Relaxed surfaces of ZrSnNi (F-43m)

Miller indices refer to the conventional cell with roughly a = 6.1 Å. A slab's termination, or an adsorbate's site, needn't be the most stable one. Unless it was free, the lattice is the bulk crystal's, which may come from another functional.

A (100) slab (6 Ni, 6 Sn and 6 Zr atoms), relaxed in r2SCAN:
18
Lattice="6.1139 0 0 0 6.1139 0 0 0 24.1709" pbc="T T F"
Ni 1.528 4.585 7.775
Sn 3.119 0.061 8.938
Sn 6.052 2.996 8.938
Zr 3.043 3.069 9.094
Zr 0.014 6.102 9.094
Ni 1.528 1.528 10.589
Ni 4.585 4.585 10.591
Zr 3.047 0 12.085
Sn 6.105 0 12.085
Zr 0.01 3.057 12.085
Sn 3.066 3.057 12.085
Ni 4.585 1.528 13.58
Ni 1.528 4.585 13.582
Zr 0.014 0.012 15.077
Zr 3.043 3.045 15.077
Sn 6.052 3.118 15.233
Sn 3.119 6.053 15.233
Ni 1.528 1.528 16.396

A (100) slab with CO added as an adsorbate (1 C, 6 Ni, 1 O, 6 Sn and 6 Zr atoms), relaxed in r2SCAN with the first 11 atoms held:
20
Lattice="6.1139 0 0 0 6.1139 0 0 0 24.1709" pbc="T T F"
Ni 1.528 4.585 6.525
Sn 3.119 0.061 7.688
Sn 6.052 2.996 7.688
Zr 3.043 3.069 7.844
Zr 0.014 6.102 7.844
Ni 1.528 1.528 9.339
Ni 4.585 4.585 9.341
Zr 3.047 0 10.835
Sn 6.105 0 10.835
Zr 0.01 3.057 10.835
Sn 3.066 3.057 10.835
Ni 4.572 1.536 12.34
Ni 1.535 4.572 12.342
Zr 3.06 3.064 13.825
Zr 6.037 6.035 13.857
Sn 6.099 3.07 13.967
Sn 3.069 6.103 13.966
Ni 1.347 1.35 15.254
C 0.497 0.503 16.527
O 0.068 0.077 17.507

A (100) slab with CO added as an adsorbate (1 C, 6 Ni, 1 O, 6 Sn and 6 Zr atoms), relaxed in r2SCAN with the first 11 atoms held:
20
Lattice="6.1139 0 0 0 6.1139 0 0 0 24.1709" pbc="T T F"
Ni 1.528 4.585 6.525
Sn 3.119 0.061 7.688
Sn 6.052 2.996 7.688
Zr 3.043 3.069 7.844
Zr 0.014 6.102 7.844
Ni 1.528 1.528 9.339
Ni 4.585 4.585 9.341
Zr 3.047 0 10.835
Sn 6.105 0 10.835
Zr 0.01 3.057 10.835
Sn 3.066 3.057 10.835
Ni 4.605 1.515 12.361
Ni 1.515 4.605 12.364
Sn 2.964 0.09 13.841
Sn 0.09 2.962 13.841
Zr 6.04 6.038 13.949
Zr 3.211 3.212 13.999
C 4.536 4.535 15.095
Ni 1.584 1.583 15.256
O 5.282 5.278 15.823
